Relaxed structures: amorphous As19Se40Te36S5

A learned potential made each cell by melting and quenching, and DFT then relaxed it at 0 K.

A cell of the glass, with its volume free (As18S5Se39Te35), relaxed in r2SCAN+rVV10:
97
Lattice="14.5186 0 0 0 14.5186 0 0 0 14.5186" pbc="T T T"
Te 12.64 5.541 0.07
Se 0.037 7.32 0.082
Te 1.299 10.504 0.383
As 10.389 11.506 0.484
Se 1.442 3.994 0.745
Te 5.632 11.584 0.653
As 0.865 1.622 0.9
Te 3.522 6.909 0.99
As 10.061 8.295 1.029
Se 9.331 13.63 1.206
As 3.686 3.389 1.314
Se 3.169 1.025 1.43
Se 6.041 6.629 1.46
Se 12.188 1.192 1.575
Te 7.981 3.073 1.681
Se 12.348 12.005 1.82
S 9.179 10.152 1.962
Se 9.048 6.741 2.646
As 1.792 11.846 2.599
As 4.026 10.778 2.744
As 11.114 13.913 2.824
Te 6.832 13.168 2.937
As 10.883 5.213 3.173
Se 12.848 2.492 3.427
Te 0.186 5.914 3.414
Se 12.392 7.088 3.545
Te 8.964 1.535 3.71
Se 0.759 9.955 3.731
Te 5.731 5.917 3.9
S 5.227 2.295 4.135
As 2.772 8.826 4.448
Se 4.962 12.11 4.495
As 3.562 0.801 4.646
Te 14.419 0.669 4.677
Se 1.767 2.409 4.859
Se 6.072 8.277 4.851
As 8.562 8.783 4.888
S 10.056 4.739 5.23
Te 8.12 13.613 5.475
Te 1.338 6.858 5.702
Se 1.64 13.224 6.03
Se 12.091 12.752 6.149
As 6.094 2.364 6.27
Te 13.591 4.18 6.428
As 11.484 5.944 6.521
Te 8.268 10.94 6.521
Te 3.23 10.268 6.638
Se 10.951 1.584 6.661
Te 11.179 10.399 6.725
Se 5.14 4.607 6.828
Se 4.416 0.77 6.967
Se 9.18 7.937 7
Te 14.261 9.769 7.434
Te 5.099 8.461 7.74
As 0.204 13.783 7.823
As 10.719 13.97 7.774
As 12.205 2.911 8.279
Te 7.054 5.567 8.343
Te 2.797 3.346 8.401
Se 10.717 4.846 8.546
Se 1.868 5.545 9.283
Se 14.073 8.025 9.252
Te 6.314 12.705 9.294
S 0.783 2.304 9.394
Te 0.123 11.672 9.406
Te 3.531 12.054 9.433
S 12.073 14.304 9.548
Se 8.883 1.725 9.613
Se 1.511 0.25 9.686
Te 6.34 1.8 9.709
Te 11.452 7.809 9.845
Te 3.815 9.226 10.201
Se 6.153 4.289 10.379
Se 8.601 7.304 10.444
Se 11.219 10.143 10.868
As 10.555 13.417 11.023
Te 7.477 11.072 11.165
Se 2.243 5.439 11.601
Se 9.602 1.032 11.742
Te 4.523 6.659 11.685
Te 13.124 4.534 12.053
As 9.681 6.594 12.447
Se 14.449 8.234 12.446
Te 13.12 1.8 12.526
Te 4.1 12.351 12.531
Se 4.317 0.374 12.587
Se 8.584 4.425 12.705
Te 12.877 10.325 12.869
Se 11.903 13.248 12.94
Se 1.018 1.216 13.033
Se 1.594 12.322 13.156
Se 7.627 12.506 13.229
Te 4.972 3.405 13.484
Se 3.892 8.407 13.479
Se 8.434 8.174 13.793
Te 6.398 1.161 14.101
Te 10.125 3.23 14.367

A cell of the glass, with its volume free (As20S5Se41Te37), relaxed in r2SCAN+rVV10:
103
Lattice="14.9036 0 0 0 14.9036 0 0 0 14.9036" pbc="T T T"
Se 2.019 13.646 0.079
Te 6.334 3.854 0.182
As 10.37 8.094 0.26
As 11.694 14.769 0.668
Se 0.372 6.084 0.91
As 1.874 0.952 0.962
S 9.526 0.296 1.1
Se 4.464 5.381 1.081
Te 6.854 9.085 1.296
Se 10.472 10.304 1.278
Te 6.337 13.417 1.425
Se 10.238 3.805 1.567
Te 3.774 12.029 1.572
Te 1.45 9.953 1.85
Te 12.545 2.882 2.006
Te 13.892 11.982 2.009
As 12.443 9.676 2.491
Te 6.695 2.497 2.572
Se 11.662 13.325 2.626
Se 0.241 0.718 2.846
Te 4.586 0.761 2.819
Se 5.211 10.062 2.972
Te 7.732 6.393 3.327
S 1.771 3.643 3.907
As 9.602 8.204 4.113
S 3.281 6.47 4.41
As 1.846 1.461 4.534
Te 2.377 10.132 4.481
Te 12.209 1.706 4.559
Te 14.349 7.213 4.577
Se 11.651 10.392 4.594
Se 9.709 1.664 4.693
As 3.807 4.267 4.756
Te 12.072 5.717 4.864
Se 7.892 9.551 5.132
Te 14.182 11.355 5.195
Te 5.831 13.639 5.163
Se 1.818 12.456 5.345
Se 9.299 3.844 5.504
As 4.886 7.597 5.511
Se 6.663 5.938 5.584
Se 12.925 13.524 5.805
As 8.921 11.56 6.019
Se 10.381 7.163 6.123
Se 0.313 1.823 6.424
Se 6.465 2.138 6.545
Se 0.524 6.697 6.827
Te 4.666 0.367 7.008
Se 3.271 3.931 7.11
Se 6.854 12.164 7.109
As 0.601 8.953 7.713
As 5.593 4.001 7.821
Se 0.924 14.893 7.758
Se 9.359 3.396 7.861
Se 4.374 7.204 7.867
Se 9.855 10.417 7.944
Se 13.205 9.48 8.029
As 13.716 13.67 8.046
Te 3.725 11.689 8.199
Se 12.003 0.488 8.277
Te 13.474 4.103 8.421
Te 6.53 8.44 8.628
Te 10.942 5.077 8.927
Se 1.267 11.816 9.195
As 9.81 12.269 9.525
As 12.764 7.737 9.657
Se 4.938 2.893 9.905
Se 1.356 8.012 9.852
Te 13.076 1.916 10.076
S 4.861 11.588 10.283
Se 8.432 1.49 10.416
Se 7.664 5.337 10.46
Se 10.588 8.197 10.459
Se 12 12.039 10.472
Te 6.603 14.585 10.595
Te 1.341 3.88 10.693
Te 5.302 9.2 10.949
As 6.984 3.186 11.296
Te 3.835 5.3 11.279
Se 8.579 11.137 11.296
Te 14.421 8.66 11.484
Te 1.401 12.725 11.522
Te 11.459 14.303 11.874
Te 1.721 1.422 12.038
Se 6.375 6.314 12.231
As 10.47 9.944 12.177
Se 13.968 5.077 12.784
Se 2.434 6.928 12.854
Te 1.717 10.489 13.162
Te 5.806 14.843 13.224
Se 11.219 1.971 13.368
S 9.051 8.542 13.408
Te 4.157 2.214 13.563
As 1.234 4.982 13.816
Te 4.422 10.804 13.759
As 11.284 12.814 14.043
Te 14.796 1.561 14.118
Se 12.6 8.209 14.214
Se 13.537 12.067 14.236
Te 4.582 7.686 14.738
Te 7.446 11.412 14.667
As 9.37 2.195 14.778
As 13.067 5.909 14.891

A cell of the glass, with its volume free (As18S5Se39Te35), relaxed in r2SCAN+rVV10:
97
Lattice="14.4457 0 0 0 14.4457 0 0 0 14.4457" pbc="T T T"
Se 13.856 6.316 0.294
As 13.594 0.757 0.35
As 2.296 8.403 0.587
Se 14.202 3.076 0.655
Te 0.61 10.531 1.247
S 11.547 1.138 1.266
As 7.437 3.521 1.28
As 8.564 6.983 1.564
As 8.799 12.62 1.563
Se 11.021 11.665 1.655
Se 4.275 8.661 1.904
Se 5.649 2.162 2.173
Te 11.887 7.656 2.33
Se 5.565 13.161 2.314
Te 2.317 14.353 2.338
Se 14.212 14.15 2.453
Se 6.973 5.511 2.594
Se 8.934 0.356 2.714
Te 2.589 4.943 2.667
Se 7.866 8.922 2.862
Te 10.862 3.59 3.467
Se 13.961 8.359 3.535
As 6.67 0.465 3.624
Se 0.275 4.413 3.703
As 2.974 8.212 3.904
Se 10.933 6.1 4.197
Te 9.937 9.23 4.394
Te 2.752 10.88 4.402
Te 5.364 11.755 4.505
Te 12.866 10.897 4.59
Se 9.013 11.591 4.805
Te 4.095 4.799 5.047
Se 7.613 3.07 5.361
Se 4.641 7.509 5.4
Te 11.167 13.033 5.538
Se 4.442 1.819 5.609
Te 13.518 0.62 5.823
Te 1.792 14.123 5.826
As 1.155 3.959 5.901
Te 10.139 3.095 6.056
Se 1.353 6.197 6.737
Te 0.344 11.096 6.756
Se 13.272 3.859 6.896
As 6.162 2.319 7.15
As 13.397 6.261 7.086
Te 7.158 13.647 7.257
Se 10.108 6.835 7.393
Se 5.083 4.499 7.968
Te 5.323 11.69 7.966
Se 0.277 8.889 8.062
Te 6.969 9.478 8.076
Te 10.786 9.156 8.236
S 3.226 3.28 8.383
Te 12.971 0.617 8.546
Te 2.467 14.29 8.509
Te 12.345 12.323 8.593
Te 7.942 6.327 8.667
Se 1.891 11.885 9.223
Te 9.06 13.763 9.241
Se 9.367 2.853 9.447
Se 13.15 6.239 9.514
Te 3.579 7.976 9.454
As 2.129 4.662 9.804
As 12.884 8.591 9.782
Se 0.458 3.024 10.507
As 6.415 9.529 10.669
Te 14.146 11.8 10.728
Se 6.019 1.524 10.822
Te 8.979 4.983 10.814
Se 5.521 7.284 10.92
As 8.41 1.246 10.951
S 8.549 9.183 11.339
Se 11.532 14.432 11.43
Se 3.777 4.561 11.539
Te 1.675 8.281 11.494
Se 4.061 12.392 11.535
Te 1.7 1.275 11.893
S 11.807 1.992 12.34
Te 6.448 12.668 12.287
Se 11.28 7.378 12.42
Se 11.75 10.926 12.415
As 12.451 5.334 13.034
Te 1.946 5.522 13.087
Se 3.276 9.444 13.127
Te 5.912 1.467 13.395
As 8.458 9.396 13.58
Se 0.883 12.165 13.729
Se 9.315 13.445 13.729
Te 13.028 8.926 13.769
Se 5.993 4.047 13.86
Te 3.111 13.418 13.94
As 10.289 2.075 14.017
Se 6.438 10.717 13.984
As 11.623 12.793 13.974
S 7.334 7.496 14.171
Te 2.15 2.852 14.284
Se 10.608 4.506 14.4

A cell of the glass, with its volume free (As20S5Se41Te37), relaxed in r2SCAN+rVV10:
103
Lattice="14.9009 0 0 0 14.9009 0 0 0 14.9009" pbc="T T T"
Se 9.888 3.723 0.104
Se 2.657 6.798 0.17
Se 11.464 14.108 0.189
Te 7.898 2.15 0.284
Se 14.354 10.888 0.534
Se 4.999 0.317 0.699
Te 14.803 0.928 0.773
As 3.53 2.254 0.81
Te 5.766 10.322 0.855
Te 9.249 10.476 1.189
Te 1.136 5.103 1.405
As 11.605 2.738 1.465
Se 0 9.009 1.904
As 11.821 12.588 2.035
Se 12.49 4.894 2.155
S 0.568 13.12 2.681
Te 5.632 8.391 2.878
Se 5.718 4.481 2.952
Se 9.944 13.611 3.088
Te 8.858 6.294 3.233
Te 12.626 8.768 3.228
Se 13.493 13.938 3.318
Se 0.678 6.373 3.494
Te 6.872 0.858 3.832
Te 14.122 2.671 4.233
Te 9.635 9.373 4.175
Te 2.385 10.075 4.251
Se 3.617 13.737 4.328
Te 3.685 3.917 4.417
Te 11.192 5.298 4.397
As 1.494 12.58 4.693
As 7.227 4.91 4.812
Te 8.672 2.636 4.923
Se 2.647 6.107 4.958
As 13.758 10.259 5.143
Te 10.658 11.864 5.127
Te 6.475 9.625 5.157
Te 0.831 0.978 5.532
Te 6.999 13.764 5.728
Se 14.017 4.733 6.131
Se 0.435 8.681 6.096
Te 3.973 10.298 6.494
As 4.478 13.691 6.602
Se 4.151 1.28 6.861
Se 12.29 10.443 7.004
Te 11.017 7.672 7.075
Te 14.163 14.089 7.226
Te 9.843 5.145 7.322
Se 10.811 14.639 7.529
Se 4.423 6.651 7.606
Te 8.407 11.097 7.69
Te 13.702 7.222 7.752
Se 5.82 4.828 8.02
Te 13.457 3.19 8.091
S 1.078 12.81 8.116
Se 1.05 2.603 8.535
S 7.626 7.837 8.758
As 8.668 14.256 8.787
Te 2.265 6.104 8.948
Se 6.141 11.026 8.97
Te 5.277 1.64 9.118
As 10.561 2.333 9.367
As 12.193 13.999 9.4
As 2.312 14.151 9.541
As 7.466 5.766 9.605
Se 5.792 14.23 9.74
Se 0.748 9.719 9.776
S 8.595 1.364 9.912
As 5.898 8.782 9.897
Te 10.013 10.744 9.907
As 11.854 5.512 10.117
Se 12.228 1.117 10.677
Se 9.933 13.209 10.721
Se 3.279 12.314 10.797
As 1.083 2.277 10.911
Te 2.265 7.955 10.912
Se 3.459 2.332 11.088
Se 10.324 3.933 11.149
Se 0.57 14.781 11.056
Se 5.608 5.918 11.245
Se 13.909 5.158 11.398
Se 11.064 7.287 11.615
Te 1.062 11.343 11.69
Se 7.023 9.272 11.998
Te 12.496 11.17 12.169
As 12.79 6.418 13.14
As 5.735 7.568 13.051
Te 2.856 5.117 13.187
S 14.271 8.116 13.198
Se 5.945 12.593 13.235
Se 8.296 0.492 13.276
Te 13.364 13.471 13.559
As 4.125 14.144 13.555
Se 9.108 11.755 13.734
Se 1.868 1.439 14.136
Se 4.75 3.674 14.145
As 12.813 9.511 14.227
Se 13.185 2.602 14.545
Te 3.288 10.321 14.517
As 7.703 13.473 14.628
Se 2.506 12.719 14.742
Te 7.437 6.501 14.78
Te 9.675 8.071 14.758

A cell of the glass, with its volume free (As20S5Se41Te37), relaxed in r2SCAN+rVV10:
103
Lattice="14.8328 0 0 0 14.8328 0 0 0 14.8328" pbc="T T T"
As 8.706 9.925 0.132
As 13.752 14.517 0.162
As 12.789 2.887 0.43
Te 5.585 2.451 0.536
Te 6.148 6.436 0.505
Se 2.415 8.799 0.538
Se 11.901 0.765 1.326
As 1.9 14.152 1.397
Te 9.568 3.766 1.627
Se 9.226 12.791 1.611
Te 7.71 1.1 1.658
Te 4.953 8.799 1.73
Te 10.828 6.32 1.757
S 2.004 11.903 1.779
Te 14.571 4.601 2.32
Te 6.865 12.342 2.633
Se 3.739 0.226 2.748
Se 13.677 8.595 2.665
Se 0.503 2.241 2.857
Te 3.755 4.757 2.952
Se 7.304 8.486 3.216
Se 8.022 3.787 3.932
Te 1.524 6.042 3.972
Te 10.245 7.659 4.11
Se 12.025 11.454 4.107
As 4.197 13.135 4.127
Te 13.563 0.995 4.206
Te 3.222 9.475 4.17
As 12.867 7.171 4.441
As 14.114 10.264 4.394
As 5.514 6.155 4.482
Te 7.641 10.633 4.582
As 9.729 2.296 4.7
Se 1.953 13.061 5.094
Se 11.249 3.962 5.627
Se 9.135 13.502 5.579
Se 2.813 2.13 5.759
Se 4.126 7.65 5.829
Se 5.418 14.372 5.785
S 13.563 8.723 5.981
As 12.448 13.01 5.966
As 9.568 5.554 6.199
Se 5.779 4.562 6.407
Te 2.214 10.919 6.511
Se 14.677 1.25 6.579
Te 0.148 5.275 6.71
Te 8.637 1.215 6.889
As 3.523 0.219 7.134
Te 10.659 9.245 7.218
Se 10.445 12.474 7.205
Se 14.16 11.835 7.334
As 6.993 8.873 7.433
Te 12.384 0.918 7.672
Te 2.268 3.782 7.686
Se 11.051 6.7 7.751
Te 8.239 3.781 8.187
Se 5.322 10.376 8.344
Te 4.789 5.837 8.398
Se 1.406 8.323 8.59
S 8.741 9.723 8.613
Se 4.775 1.533 8.762
Se 6.982 7.069 9.044
Te 13.742 5.103 9.392
Te 13.847 8.164 9.744
Te 1.285 1.009 9.797
Te 13.789 11.205 9.992
Te 7.758 14.106 9.986
Se 5.147 14.463 10.104
Te 13.395 0.453 10.218
Se 10.732 13.793 10.441
Te 9.828 3.345 10.521
Se 2.321 9.447 10.46
Se 2 13.475 10.503
As 5.814 9.668 10.591
Se 1.093 4.523 10.707
Te 11.189 10.837 10.899
S 4.063 8.241 11.051
Se 11.152 8.198 11.091
Se 4.789 11.672 11.533
Te 5.656 4.37 11.594
Se 8.955 5.397 11.643
Te 8.076 1.319 11.809
As 0.922 6.46 12.189
As 0.961 13.591 12.696
Te 3.352 3.504 12.818
Te 8.417 11.449 12.817
Te 10.788 14.767 12.816
S 13.888 5.561 13.109
Se 0.804 11.243 13.259
As 11.129 7.626 13.509
Te 7.531 8.021 13.487
Se 12.558 13.009 13.562
Se 14.205 1.683 13.69
As 5.883 11.379 13.661
Te 7.396 3.997 13.789
Se 2.635 5.764 13.769
Se 11.015 3.766 14.01
Se 2.901 14.299 13.998
Se 13.438 7.402 14.245
Se 5.824 13.639 14.501
As 8.248 14.05 14.57
Se 11.101 9.705 14.678
As 2.794 11.021 14.656
